Relaxed structures from a DFT study of these cases:
- a regular Si-Si bond with added H and Cl near the interface of SiO2 on Si(001) (model 2)
- a regular Si-Si bond near the interface of SiO2 on Si(001) (model 2)

They can include metastable forms and reference structures, such as a clean host or a free molecule. Learned potentials proposed many of the starting structures, and made any amorphous part.

A periodic cell (ClH7O84Si167), relaxed in r2SCAN:
259
Lattice="12.1738 0 0 0 12.1738 0 0.0833 -0.0539 29.9199" pbc="T T T"
H 12.118 8.187 0.055
Si 9.067 6.956 0.191
Si 7.03 10.758 0.531
O 7.847 7.938 0.644
Si 4.105 5.243 0.653
Si 0.928 0.417 0.823
O 8.601 5.579 0.907
O 3.83 6.789 1.045
H 3.526 1.235 1.078
Si 10.065 3.016 1.096
Si 11.156 7.76 1.085
O 2.031 11.422 1.137
Si 4.909 1.765 1.203
Si 0.028 4.104 1.224
Si 10.901 11.653 1.253
Si 7.306 8.842 1.923
O 2.966 9.093 1.876
Si 6.135 0.056 2.203
Si 8.723 4.597 2.216
Si 1.124 2.336 2.305
Si 4.724 3.756 2.363
Si 3.521 7.642 2.403
Si 2.498 10.559 2.446
Si 9.906 1.153 2.48
Si 12.04 6.072 2.463
Si 10.976 9.659 2.455
Si 6.727 4.267 3.523
Si 5.573 7.99 3.49
Si 7.913 0.659 3.632
Si 9.015 9.184 3.61
Si 4.339 11.489 3.604
Si 2.949 2.998 3.679
Si 1.781 6.669 3.701
Si 10.255 5.456 3.814
Si 0.62 10.217 3.82
Si 11.631 1.809 3.875
Si 6.107 6.114 4.887
Si 3.661 1.15 4.972
Si 7.288 2.472 4.987
Si 2.371 4.827 5.047
Si 9.615 7.343 5.036
Si 4.92 9.701 5.003
Si 8.47 10.986 5.009
Si 0.029 12.098 5.122
Si 10.948 3.65 5.154
Si 1.199 8.42 5.159
Si 5.466 1.815 6.349
Si 4.268 5.461 6.305
Si 1.873 0.548 6.412
Si 9.091 3.022 6.425
Si 7.833 6.687 6.395
Si 11.478 7.873 6.423
Si 3.081 9.075 6.39
Si 6.683 10.343 6.396
Si 10.315 11.53 6.395
Si 0.595 4.255 6.482
Si 6.076 -0.008 7.734
Si 4.848 3.638 7.719
Si 3.65 7.252 7.738
Si 9.722 1.18 7.761
Si 1.224 2.379 7.769
Si 8.473 4.858 7.763
Si 12.115 6.073 7.809
Si 7.249 8.509 7.758
Si 10.91 9.713 7.767
Si 2.454 10.896 7.759
Si 7.907 0.559 9.106
Si 11.566 1.758 9.129
Si 3.03 3.012 9.126
Si 6.656 4.228 9.12
Si 1.802 6.695 9.117
Si 5.433 7.893 9.124
Si 9.084 9.089 9.106
Si 0.591 10.309 9.101
Si 4.261 11.543 9.101
Si 10.298 5.436 9.151
Si 3.631 1.155 10.484
Si 7.269 2.368 10.454
Si 10.928 3.583 10.476
Si 2.394 4.855 10.464
Si 6.057 6.074 10.471
Si 9.702 7.292 10.479
Si 1.181 8.514 10.499
Si 4.827 9.732 10.477
Si 8.504 10.905 10.475
Si 12.171 12.098 10.513
Si 5.458 1.745 11.831
Si 9.095 2.938 11.81
Si 0.568 4.242 11.833
Si 4.225 5.461 11.815
Si 7.882 6.699 11.826
Si 6.658 10.341 11.812
Si 1.833 0.516 11.891
Si 11.513 7.899 11.86
Si 2.993 9.168 11.855
Si 10.342 11.436 11.863
Si 1.231 2.402 13.141
Si 4.86 3.599 13.123
Si 8.482 4.813 13.085
Si 3.603 7.32 13.13
Si 9.674 1.073 13.167
Si 12.061 6.062 13.196
Si 7.299 8.567 13.173
Si 6.013 12.094 13.242
Si 10.945 9.656 13.348
Si 2.397 10.888 13.393
Si 11.563 1.696 14.39
Si 1.76 6.718 14.443
Si 5.451 7.932 14.446
Si 3.08 2.983 14.496
Si 6.687 4.215 14.451
Si 10.207 5.407 14.534
Si 7.85 0.477 14.579
Si 9.057 9.124 14.679
Si 0.559 10.261 14.841
Si 4.269 11.476 14.753
Si 10.906 3.48 15.696
Si 2.524 4.925 15.675
Si 6.164 6.116 15.711
Si 7.389 2.426 15.791
Si 9.133 7.068 15.862
Si 12.132 0.098 16.005
Si 3.683 1.249 15.987
Si 1.34 8.33 16.136
Si 4.955 9.56 16.09
Si 8.492 10.958 16.146
O 7.622 6.592 16.369
Si 0.569 4.303 16.823
Si 4.185 5.992 17.026
H 9.848 7.305 17.118
Si 10.092 0.251 17.231
Si 5.615 1.977 17.191
Si 9.32 2.547 17.159
O 11.845 5.662 17.218
Si 1.792 0.822 17.327
Si 3.4 8.278 17.341
Si 6.792 9.94 17.547
Si 0.253 7.038 17.822
O 5.425 3.323 18.095
O 6.183 0.846 18.207
H 2.157 11.843 18.191
Si 1.485 2.915 18.456
O 9.111 3.309 18.622
Si 4.297 4.343 18.662
O 11.328 7.678 18.78
O 2.973 3.428 18.908
O 3.184 8.703 18.931
O 10.276 10.054 18.936
Si 6.071 11.619 18.994
Cl 1.627 6.131 19.138
Si 10.601 11.594 19.343
Si 7.254 8.4 19.399
O 6.291 7.07 19.474
O 8.833 7.984 19.61
Si 10.326 8.604 19.622
O 4.566 11.534 19.596
O 0.545 2.916 19.775
O 12.145 11.76 19.854
O 4.8 4.939 20.083
Si 8.932 3.139 20.227
O 7.101 11.625 20.25
O 7.991 1.868 20.53
Si 3.065 8.463 20.542
Si 5.378 6.346 20.63
H 6.867 9.188 20.59
O 9.685 12.014 20.618
O 2.383 0.072 20.827
O 10.367 2.846 20.904
Si 8.196 0.344 21.024
O 8.257 4.425 20.954
O 4.117 7.306 21.008
O 1.532 8.244 21.042
Si 3.757 11.392 20.985
O 11.027 8.801 21.06
Si 0.809 -0.02 21.196
Si 11.949 2.779 21.176
O 3.496 9.832 21.271
O 0.23 1.361 21.807
O 11.86 6.505 21.79
Si 0.107 8.064 21.789
O 6.322 5.953 21.896
O 0.138 3.942 22.216
O 4.642 11.919 22.223
Si 7.354 4.752 22.274
O 0.693 11.018 22.316
H 8.031 0.215 22.473
O 6.59 3.391 22.734
Si 12.056 5.367 22.91
O 0.144 8.704 23.283
O 8.257 5.208 23.547
Si 0.072 10.293 23.605
O 1.188 5.807 23.73
Si 4.63 0.089 23.796
O 10.732 10.834 23.79
O 4.955 1.658 23.892
O 10.818 5.372 23.935
Si 6.156 2.689 24.13
O 3.17 11.937 24.411
Si 9.457 4.826 24.574
O 5.74 11.449 24.626
O 9.617 3.216 24.725
O 7.39 1.892 24.828
O 8.234 10.699 24.789
O 5.585 6.431 24.941
O 6.349 8.932 24.945
O 0.967 10.602 24.922
O 3.265 5.184 25.016
Si 9.756 11.148 25.04
O 5.607 3.837 25.111
Si 1.683 5.399 25.195
O 9.713 0.585 25.264
Si 8.889 1.967 25.448
Si 6.752 10.441 25.352
Si 4.776 5.148 25.504
Si 2.417 11.033 25.511
O 0.982 3.98 25.596
Si 6.062 7.657 25.876
O 3.316 9.74 25.885
O 9.221 5.5 26.034
O 1.326 6.613 26.213
O 10.347 10.205 26.213
O 2.921 2.493 26.592
O 7.398 7.275 26.701
O 0.464 1.562 26.815
Si 1.375 2.927 26.772
O 4.889 7.968 26.942
O 2.207 11.806 26.913
O 8.807 2.288 27.027
O 6.684 10.568 26.984
O 4.757 5.219 27.122
H 3.623 2.696 27.22
Si 8.299 6.053 27.247
Si 3.743 9.037 27.291
O 12.041 8.508 27.487
Si 1.12 7.441 27.594
Si 11.158 9.886 27.564
Si 0.929 0.25 27.681
O 7.328 4.846 27.75
O 2.447 8.318 27.934
O 12.05 11.211 27.854
O 5.45 2.954 28.071
O 1.097 3.718 28.137
Si 5.794 4.546 28.149
O 5.524 0.33 28.252
O 4.416 10.103 28.321
Si 5.84 10.902 28.356
O 9.284 0.17 28.477
Si 8.894 1.744 28.53
O 9.171 6.611 28.5
O 0.945 6.3 28.749
O 10.022 9.804 28.744
Si 5.88 1.709 29.032
O 1.271 0.773 29.179
O 7.473 1.854 29.289
Si 1.314 4.796 29.299
O 9.905 2.65 29.405
O 5.506 5.143 29.616
Si 9.398 11.108 29.564
O 2.895 4.697 29.72

A periodic cell (ClH7O84Si167, charge +2), relaxed in HSE06:
259
Lattice="12.1738 0 0 0 12.1738 0 0.0833 -0.0539 29.9199" pbc="T T T"
H 12.1 8.18 0.077
Si 9.041 6.962 0.227
Si 7.026 10.764 0.549
Si 4.101 5.265 0.68
O 7.828 7.942 0.692
Si 0.926 0.421 0.834
O 8.589 5.59 0.952
Si 10.047 3.026 1.112
O 3.869 6.81 1.087
Si 11.135 7.766 1.108
H 3.519 1.244 1.164
Si 4.907 1.772 1.237
Si 0.005 4.116 1.241
O 2.035 11.444 1.175
Si 10.903 11.658 1.28
O 2.971 9.112 1.911
Si 7.298 8.863 1.952
Si 6.143 0.066 2.221
Si 8.721 4.606 2.248
Si 1.117 2.351 2.304
Si 4.73 3.772 2.38
Si 3.527 7.664 2.428
Si 9.909 1.163 2.496
Si 12.029 6.085 2.481
Si 10.976 9.667 2.479
Si 2.502 10.576 2.471
Si 6.724 4.287 3.546
Si 5.574 8.02 3.518
Si 7.916 0.677 3.644
Si 9.012 9.208 3.629
Si 4.347 11.51 3.618
Si 2.943 3.017 3.677
Si 1.775 6.69 3.708
Si 10.253 5.477 3.836
Si 0.618 10.235 3.834
Si 11.633 1.831 3.879
Si 6.111 6.141 4.9
Si 3.661 1.175 4.97
Si 7.289 2.492 4.994
Si 2.372 4.848 5.043
Si 9.615 7.371 5.048
Si 4.921 9.728 5.02
Si 8.47 11.012 5.023
Si 0.027 12.121 5.124
Si 10.952 3.671 5.16
Si 1.2 8.441 5.168
Si 5.465 1.841 6.344
Si 4.267 5.489 6.299
Si 1.873 0.578 6.404
Si 9.092 3.049 6.423
Si 7.835 6.722 6.407
Si 11.477 7.905 6.429
Si 3.08 9.108 6.394
Si 6.683 10.374 6.406
Si 10.316 11.558 6.396
Si 0.599 4.287 6.479
Si 6.065 0.024 7.732
Si 4.852 3.667 7.706
Si 3.65 7.281 7.726
Si 9.72 1.21 7.752
Si 1.231 2.412 7.755
Si 8.475 4.887 7.757
Si 12.119 6.104 7.805
Si 7.256 8.548 7.769
Si 10.916 9.75 7.769
Si 2.453 10.933 7.755
Si 7.9 0.593 9.088
Si 11.569 1.795 9.102
Si 3.039 3.044 9.107
Si 6.657 4.261 9.107
Si 10.297 5.471 9.138
Si 1.806 6.731 9.104
Si 5.425 7.932 9.108
Si 9.094 9.141 9.114
Si 0.597 10.351 9.099
Si 4.25 11.591 9.102
Si 7.253 2.392 10.431
Si 10.929 3.613 10.446
Si 2.416 4.889 10.431
Si 6.046 6.11 10.446
Si 12.189 -0.017 10.493
Si 3.626 1.21 10.489
Si 9.706 7.329 10.463
Si 1.194 8.552 10.485
Si 4.817 9.77 10.454
Si 8.51 10.97 10.478
Si 5.457 1.793 11.837
Si 9.093 2.954 11.765
Si 0.586 4.264 11.773
Si 4.229 5.496 11.803
Si 7.867 6.756 11.788
Si 11.518 7.942 11.834
Si 2.998 9.212 11.845
Si 6.645 10.393 11.775
Si 10.371 11.524 11.848
Si 1.824 0.58 11.898
Si 8.412 4.819 12.988
Si 4.858 3.651 13.135
Si 12.121 6.081 13.119
Si 3.622 7.359 13.108
Si 7.264 8.62 13.136
Si 9.685 1.152 13.187
Si 1.241 2.485 13.15
Si 6 12.123 13.222
Si 10.964 9.727 13.292
Si 2.399 10.944 13.365
Si 10.201 5.426 14.348
Si 1.777 6.747 14.415
Si 7.855 0.481 14.541
Si 11.591 1.837 14.472
Si 3.084 3.035 14.527
Si 6.697 4.263 14.465
Si 5.452 7.973 14.454
Si 9.036 9.279 14.582
Si 4.26 11.51 14.738
Si 0.554 10.33 14.786
Si 9.125 7.144 15.503
Si 7.403 2.417 15.728
Si 10.544 3.546 15.66
Si 2.683 5.037 15.68
Si 6.253 6.192 15.728
Si 12.12 0.145 16.005
Si 3.698 1.28 15.982
Si 1.245 8.36 16.056
Si 4.868 9.583 16.086
Si 8.433 10.988 16.153
O 7.779 6.684 16.305
H 10.301 7.454 16.571
O 11.852 5.473 16.996
Si 4.303 6.062 17.052
Si 10.083 0.214 17.242
Si 5.643 2.003 17.192
Si 11.736 7.105 17.217
Si 1.816 0.781 17.321
Si 9.235 2.48 17.26
Si 1.135 4.734 17.383
Si 3.305 8.257 17.351
Si 6.708 9.974 17.548
O 5.555 3.412 18
H 2.179 11.785 18.156
O 6.139 0.892 18.252
Si 1.616 2.787 18.556
Si 4.399 4.352 18.643
O 8.929 3.231 18.674
O 11.207 7.416 18.688
O 3.145 3.322 18.811
O 10.523 9.936 18.788
O 3.121 8.627 18.935
Cl 1.626 5.929 19.031
Si 6.022 11.651 19.021
Si 10.653 11.478 19.304
Si 7.229 8.433 19.387
O 6.313 7.076 19.461
O 8.818 8.065 19.513
Si 10.363 8.514 19.534
O 4.524 11.521 19.615
O 12.161 11.786 19.822
O 0.808 2.834 19.937
O 4.864 4.925 20.071
Si 8.97 3.07 20.303
O 7.061 11.632 20.253
O 9.657 11.746 20.545
Si 5.43 6.336 20.636
Si 3.057 8.398 20.555
H 6.859 9.207 20.587
O 8.16 1.753 20.719
O 10.508 2.86 20.705
O 2.359 0.054 20.865
O 8.319 4.345 21.043
O 4.161 7.286 20.991
O 1.552 8.038 21.023
O 11.08 8.663 20.951
Si 3.722 11.357 21.013
Si 8.245 0.182 21.068
Si 12.018 2.728 21.229
O 3.417 9.796 21.248
Si 0.784 12.108 21.215
O 11.836 6.392 21.8
Si 0.112 7.938 21.769
O 0.166 1.28 21.858
O 6.389 5.941 21.875
O 4.626 11.838 22.243
O 0.111 3.858 22.316
Si 7.372 4.72 22.326
O 0.629 10.921 22.26
H 8.112 12.112 22.5
O 6.559 3.386 22.749
Si 12.035 5.306 22.971
O 0.114 8.632 23.229
O 8.246 5.18 23.604
Si 12.221 10.217 23.585
Si 4.627 0.045 23.814
O 1.167 5.778 23.759
O 10.717 10.765 23.804
O 4.956 1.612 23.864
O 10.797 5.346 23.983
Si 6.13 2.663 24.14
O 3.167 11.899 24.42
Si 9.444 4.8 24.637
O 5.745 11.417 24.634
O 7.378 1.883 24.825
O 9.606 3.192 24.763
O 8.227 10.653 24.815
O 0.98 10.529 24.864
O 3.244 5.185 25.042
O 5.574 6.4 24.955
O 6.335 8.903 24.973
O 5.555 3.799 25.112
Si 9.746 11.111 25.055
O 9.691 0.553 25.241
Si 1.667 5.397 25.234
Si 6.743 10.408 25.379
Si 8.871 1.933 25.462
Si 4.756 5.125 25.519
Si 2.397 10.994 25.507
O 0.966 3.985 25.647
Si 6.043 7.625 25.896
O 3.3 9.719 25.911
O 9.211 5.477 26.087
O 1.304 6.622 26.229
O 10.344 10.197 26.239
O 2.897 2.459 26.596
O 7.375 7.244 26.723
Si 1.366 2.917 26.806
O 0.438 1.568 26.856
O 2.147 11.784 26.886
O 8.784 2.237 27.04
O 4.865 7.938 26.952
O 6.666 10.562 27.005
O 4.751 5.193 27.132
H 3.609 2.66 27.209
Si 8.277 6.035 27.289
Si 3.73 9.012 27.312
O 12.03 8.512 27.518
Si 1.101 7.44 27.613
Si 11.144 9.883 27.595
Si 0.906 0.242 27.694
O 7.312 4.824 27.783
O 12.024 11.212 27.886
O 2.434 8.302 27.957
O 5.424 2.938 28.102
O 1.136 3.706 28.18
Si 5.776 4.527 28.169
O 5.485 0.309 28.289
O 4.414 10.07 28.342
Si 5.822 10.888 28.375
O 9.287 0.169 28.525
O 9.135 6.609 28.542
Si 8.871 1.732 28.555
O 0.915 6.295 28.76
O 10.011 9.803 28.775
Si 5.853 1.69 29.053
O 1.275 0.749 29.19
O 7.446 1.822 29.303
Si 1.301 4.806 29.324
O 9.857 2.664 29.43
O 5.482 5.136 29.627
Si 9.395 11.105 29.597
O 2.864 4.74 29.794

A periodic cell (ClH7O84Si167, charge +1, net moment 1 μB), relaxed in HSE06:
259
Lattice="12.1738 0 0 0 12.1738 0 0.0833 -0.0539 29.9199" pbc="T T T"
H 12.1 8.171 0.073
Si 9.045 6.952 0.223
Si 7.032 10.756 0.552
Si 4.105 5.258 0.678
O 7.832 7.932 0.687
Si 0.928 0.415 0.839
O 8.594 5.579 0.947
Si 10.052 3.018 1.114
O 3.875 6.803 1.084
Si 11.139 7.757 1.107
H 3.525 1.234 1.155
Si 4.912 1.764 1.236
Si 0.011 4.108 1.24
O 2.038 11.436 1.171
Si 10.907 11.65 1.283
O 2.975 9.104 1.906
Si 7.305 8.851 1.953
Si 6.147 0.057 2.223
Si 8.726 4.599 2.249
Si 1.121 2.345 2.309
Si 4.734 3.764 2.377
Si 3.533 7.657 2.428
Si 9.913 1.156 2.498
Si 12.035 6.077 2.481
Si 10.982 9.657 2.48
Si 2.506 10.568 2.47
Si 6.729 4.277 3.545
Si 5.579 8.011 3.518
Si 7.92 0.668 3.647
Si 9.019 9.197 3.63
Si 4.35 11.501 3.62
Si 2.95 3.01 3.68
Si 1.782 6.682 3.708
Si 10.259 5.467 3.836
Si 0.624 10.225 3.836
Si 11.637 1.822 3.883
Si 6.117 6.131 4.899
Si 3.667 1.168 4.972
Si 7.294 2.483 4.997
Si 2.378 4.841 5.047
Si 4.927 9.72 5.022
Si 8.477 11.001 5.023
Si 9.622 7.359 5.05
Si 0.032 12.112 5.127
Si 10.957 3.662 5.164
Si 1.208 8.431 5.171
Si 5.471 1.833 6.348
Si 4.275 5.48 6.303
Si 1.878 0.569 6.408
Si 9.096 3.039 6.427
Si 7.84 6.707 6.406
Si 11.485 7.892 6.431
Si 3.089 9.096 6.399
Si 6.691 10.364 6.407
Si 10.321 11.547 6.401
Si 0.605 4.277 6.483
Si 6.077 0.015 7.733
Si 4.86 3.66 7.711
Si 3.661 7.27 7.735
Si 9.726 1.2 7.758
Si 1.236 2.402 7.761
Si 8.481 4.876 7.763
Si 12.125 6.093 7.811
Si 7.259 8.532 7.765
Si 10.92 9.735 7.771
Si 2.46 10.923 7.756
Si 7.907 0.587 9.098
Si 11.574 1.785 9.109
Si 3.047 3.037 9.111
Si 6.664 4.25 9.117
Si 10.304 5.459 9.144
Si 1.814 6.718 9.11
Si 5.44 7.916 9.12
Si 9.093 9.121 9.11
Si 0.602 10.338 9.098
Si 4.262 11.577 9.098
Si 7.267 2.389 10.449
Si 2.419 4.878 10.444
Si 3.644 1.197 10.481
Si 10.935 3.603 10.457
Si 6.064 6.097 10.465
Si 9.707 7.315 10.469
Si 1.199 8.54 10.487
Si 4.827 9.76 10.457
Si 8.511 10.947 10.47
Si 12.188 12.14 10.493
Si 5.463 1.786 11.844
Si 9.104 2.949 11.787
Si 0.59 4.254 11.789
Si 4.238 5.484 11.812
Si 7.888 6.728 11.817
Si 11.523 7.928 11.833
Si 3.008 9.197 11.844
Si 6.651 10.386 11.783
Si 10.36 11.503 11.84
Si 1.841 0.565 11.875
Si 1.246 2.448 13.136
Si 4.87 3.644 13.147
Si 8.471 4.814 13.05
Si 12.104 6.076 13.132
Si 3.627 7.348 13.118
Si 7.273 8.609 13.136
Si 9.699 1.126 13.182
Si 6.014 12.122 13.234
Si 10.966 9.713 13.286
Si 2.412 10.938 13.35
Si 11.595 1.78 14.425
Si 10.264 5.358 14.437
Si 1.768 6.744 14.409
Si 3.076 3.028 14.511
Si 6.715 4.244 14.477
Si 5.462 7.964 14.458
Si 7.864 0.496 14.558
Si 9.043 9.25 14.583
Si 4.262 11.507 14.736
Si 0.567 10.328 14.764
Si 9.158 7.116 15.53
Si 2.61 5.008 15.675
Si 6.254 6.176 15.729
Si 7.407 2.423 15.784
Si 10.893 3.532 15.77
Si 12.127 0.123 15.981
Si 3.684 1.279 15.974
Si 1.259 8.387 16.037
Si 4.877 9.576 16.086
Si 8.456 10.984 16.148
O 7.783 6.672 16.304
H 10.273 7.567 16.63
Si 4.263 6.036 17.029
O 11.771 5.64 17.06
Si 10.095 0.245 17.222
Si 5.619 1.995 17.184
Si 9.313 2.541 17.188
Si 1.794 0.801 17.3
Si 0.955 4.692 17.283
Si 11.735 7.249 17.267
Si 3.306 8.247 17.339
Si 6.726 9.964 17.537
O 5.495 3.39 18.014
O 6.093 0.874 18.249
H 2.164 11.83 18.166
Si 1.554 2.816 18.523
O 9.062 3.287 18.637
Si 4.338 4.342 18.639
O 11.249 7.578 18.746
O 3.08 3.323 18.836
Cl 1.615 5.918 18.945
O 3.114 8.622 18.925
O 10.391 10.016 18.882
Si 6.022 11.632 19.009
Si 10.624 11.564 19.322
Si 7.21 8.427 19.39
O 6.291 7.071 19.464
O 8.797 8.054 19.569
Si 10.319 8.583 19.603
O 4.534 11.469 19.621
O 12.149 11.799 19.84
O 0.696 2.832 19.881
O 4.828 4.92 20.063
O 7.073 11.63 20.238
Si 8.961 3.107 20.251
Si 3.029 8.385 20.539
O 8.049 1.827 20.582
Si 5.398 6.325 20.625
H 6.815 9.208 20.58
O 9.663 11.913 20.574
O 10.438 2.816 20.815
O 2.369 0.047 20.86
Si 8.205 0.286 21.026
O 8.31 4.385 20.999
O 4.13 7.274 20.991
O 1.517 8.046 21.004
O 11.037 8.719 21.025
Si 3.719 11.329 21.008
Si 11.986 2.73 21.224
Si 0.793 12.124 21.215
O 3.389 9.776 21.253
O 11.803 6.423 21.812
Si 0.094 7.964 21.777
O 0.206 1.305 21.869
O 6.356 5.929 21.872
O 4.623 11.8 22.245
O 0.114 3.884 22.281
Si 7.373 4.728 22.294
O 0.643 10.946 22.277
H 8.056 0.113 22.47
O 6.592 3.378 22.736
Si 12.029 5.317 22.956
O 0.144 8.647 23.247
O 8.252 5.189 23.575
Si 12.235 10.231 23.59
O 1.164 5.782 23.749
Si 4.632 0.037 23.805
O 4.971 1.604 23.831
O 10.725 10.768 23.808
O 10.804 5.337 23.988
Si 6.138 2.659 24.118
O 3.175 11.914 24.431
Si 9.437 4.802 24.618
O 5.745 11.418 24.642
O 7.37 1.882 24.836
O 9.592 3.194 24.756
O 8.229 10.652 24.809
O 0.981 10.552 24.88
O 3.243 5.198 25.033
O 5.582 6.396 24.951
O 6.338 8.901 24.972
O 5.543 3.794 25.082
Si 9.747 11.113 25.051
O 9.687 0.554 25.241
Si 1.663 5.4 25.221
Si 6.747 10.407 25.377
Si 8.868 1.935 25.46
Si 4.756 5.121 25.504
Si 2.403 11.006 25.513
O 0.971 3.985 25.639
Si 6.043 7.622 25.893
O 3.303 9.725 25.911
O 9.198 5.48 26.07
O 1.299 6.621 26.222
O 10.339 10.2 26.241
O 2.905 2.466 26.586
O 7.37 7.244 26.73
Si 1.373 2.919 26.798
O 0.447 1.568 26.854
O 4.859 7.931 26.943
O 2.162 11.79 26.899
O 8.793 2.236 27.04
O 6.674 10.554 27.004
O 4.752 5.178 27.118
H 3.616 2.654 27.204
Si 8.274 6.031 27.282
Si 3.731 9.011 27.308
O 12.031 8.511 27.513
Si 1.101 7.438 27.607
Si 11.146 9.884 27.591
Si 0.911 0.243 27.697
O 7.311 4.817 27.774
O 12.03 11.211 27.878
O 2.433 8.301 27.951
O 5.426 2.928 28.097
O 1.141 3.705 28.174
Si 5.776 4.517 28.16
O 5.494 0.301 28.288
O 4.422 10.061 28.341
Si 5.831 10.879 28.376
O 9.291 0.166 28.526
O 9.136 6.598 28.536
Si 8.877 1.73 28.554
O 0.918 6.292 28.754
O 10.017 9.802 28.774
Si 5.858 1.683 29.052
O 1.272 0.749 29.194
O 7.451 1.821 29.299
Si 1.303 4.803 29.321
O 9.864 2.659 29.43
O 5.481 5.13 29.616
Si 9.4 11.102 29.6
O 2.866 4.738 29.79
